Relaxed surfaces of HgMg3Te4 (R3m)

Miller indices refer to the conventional cell with roughly a = 4.6 Å, c = 44.8 Å. A slab's termination, or an adsorbate's site, needn't be the most stable one. Unless it was free, the lattice is the bulk crystal's, which may come from another functional.

A (1 0 -1 16) slab (5 Hg, 15 Mg and 20 Te atoms), relaxed in r2SCAN+rVV10 with the first 8 atoms held:
40
Lattice="4.5765 0 0 0 25.8473 0 0 0 23.5196" pbc="T T F"
Te 0 8.105 11.722
Te 0 1.589 11.798
Hg 2.288 3.236 11.754
Mg 2.288 9.689 11.766
Te 0 14.54 11.759
Mg 2.288 16.144 11.775
Te 0 20.993 11.772
Mg 2.288 22.591 11.797
Te 0 1.503 6.924
Te 0 20.777 7.017
Te 0 7.953 7.056
Te 0 14.41 7.055
Mg 2.288 2.741 7.746
Mg 2.288 9.254 7.735
Mg 2.288 15.703 7.742
Hg 2.288 22.094 7.838
Hg 0 0.105 9.331
Te 2.288 4.887 9.448
Mg 0 6.489 9.403
Mg 0 12.958 9.408
Mg 0 19.406 9.433
Te 2.288 11.347 9.509
Te 2.288 17.793 9.523
Te 2.288 24.255 9.564
Te 2.288 4.924 14.036
Te 2.288 11.388 13.966
Te 2.288 17.8 14.022
Te 2.288 24.247 14.043
Mg 0 0.008 14.149
Mg 0 12.994 14.138
Mg 0 19.414 14.12
Hg 0 6.618 14.162
Mg 2.288 2.787 15.748
Hg 2.288 9.293 15.776
Mg 2.288 15.726 15.82
Mg 2.288 22.154 15.82
Te 0 1.505 16.464
Te 0 14.425 16.496
Te 0 20.849 16.485
Te 0 7.982 16.611

A (11-20) slab (5 Hg, 15 Mg and 20 Te atoms), relaxed in r2SCAN+rVV10:
40
Lattice="7.9267 0 0 2.6422 14.8752 0 0 0 23.473" pbc="T T F"
Te 7.904 13.924 6.851
Te 7.888 2.855 6.976
Te 2.613 6.503 7.015
Te 5.253 10.233 7.002
Hg 7.623 0.214 7.707
Mg 2.382 3.881 7.705
Mg 5.001 7.615 7.69
Mg 7.643 11.329 7.69
Hg 6.78 14.68 9.292
Mg 6.717 3.613 9.37
Mg 1.431 7.321 9.379
Mg 4.067 11.027 9.369
Te 4.088 2.678 9.472
Te 6.707 6.417 9.475
Te 9.347 10.125 9.468
Te 4.072 13.816 9.461
Te 8.009 2.782 11.736
Mg 2.764 3.601 11.736
Te 2.713 6.424 11.736
Mg 5.366 7.345 11.736
Te 5.344 10.155 11.736
Mg 8.013 11.027 11.736
Te 7.993 13.827 11.736
Hg 2.726 14.818 11.736
Te 4.088 2.678 14.001
Te 6.707 6.417 13.998
Te 9.347 10.125 14.005
Te 4.072 13.816 14.012
Mg 6.717 3.613 14.103
Mg 1.431 7.321 14.094
Mg 4.067 11.027 14.104
Hg 6.78 14.68 14.181
Hg 7.623 0.214 15.766
Mg 2.382 3.881 15.768
Mg 5.001 7.615 15.783
Mg 7.643 11.329 15.783
Te 7.888 2.855 16.497
Te 2.613 6.503 16.458
Te 5.253 10.233 16.471
Te 7.904 13.924 16.622

A (11-23) slab (5 Hg, 15 Mg and 20 Te atoms), relaxed in r2SCAN+rVV10 with the first 16 atoms held:
40
Lattice="7.9267 0 0 -1.3211 15.0501 0 0 0 25.1982" pbc="T T F"
Te 1.321 9.729 10.543
Mg 3.963 10.617 10.68
Te 3.963 13.373 11.104
Hg 6.606 14.345 11.253
Te 0 2.09 11.683
Mg 2.642 2.956 11.816
Te 2.642 5.72 12.242
Mg 5.284 6.62 12.38
Te 5.284 9.381 12.805
Mg 0 10.269 12.941
Te 0 13.025 13.365
Hg 2.642 13.997 13.515
Te 3.963 1.742 13.945
Mg 6.606 2.608 14.078
Te 6.606 5.373 14.503
Mg 1.321 6.272 14.642
Te -0.074 2.602 6.989
Te 2.561 6.495 7.611
Mg 2.13 3.783 7.763
Te 5.123 10.146 8.22
Mg 4.955 7.428 8.443
Te -0.29 13.863 8.656
Mg -0.421 11.157 8.989
Mg 6.744 3.19 9.305
Te 3.995 2.47 9.449
Hg 2.09 14.81 9.538
Mg 1.329 6.942 10.009
Te 6.636 5.968 10.055
Te 1.298 9.087 15.1
Mg 3.986 9.917 15.208
Te 4.253 12.714 15.503
Mg 2.25 2.734 15.844
Hg -0.892 14.076 15.8
Te 7.771 1.602 16.445
Mg 4.882 6.314 16.405
Te 2.476 5.195 16.933
Mg -0.527 9.983 16.947
Hg 2.148 12.589 17.067
Te 5.049 8.799 17.51
Te -0.225 12.454 18.176

A (1 0 -1 10) slab (4 Hg, 12 Mg and 16 Te atoms), relaxed in r2SCAN+rVV10 with the first 12 atoms held:
32
Lattice="4.5765 0 0 0 19.8949 0 0 0 25.093" pbc="T T F"
Hg 2.288 1.465 10.489
Mg 0 11.392 10.507
Te 0 6.211 11.575
Te 2.288 16.113 11.615
Mg 2.288 7.743 11.981
Mg 0 17.662 12.006
Te 2.288 2.484 13.118
Te 0 12.467 13.087
Hg 0 4.096 13.453
Mg 2.288 14.024 13.47
Te 2.288 8.843 14.538
Te 0 18.745 14.579
Te 2.288 16.89 7.047
Te 0 7.045 7.14
Mg 2.288 8.133 8.045
Hg 0 17.938 8.096
Te 2.288 3.412 8.555
Te 0 13.332 8.638
Mg 0 4.892 8.926
Mg 2.288 14.807 8.94
Te 2.288 9.837 10.245
Te 0 19.726 10.258
Mg 2.288 0.427 14.991
Mg 0 10.402 14.985
Mg 0 16.382 15.786
Hg 2.288 6.488 15.855
Te 2.288 14.966 16.234
Te 0 5.063 16.383
Mg 0 2.468 17.278
Mg 2.288 12.418 17.306
Te 2.288 1.103 17.699
Te 0 11.058 17.702
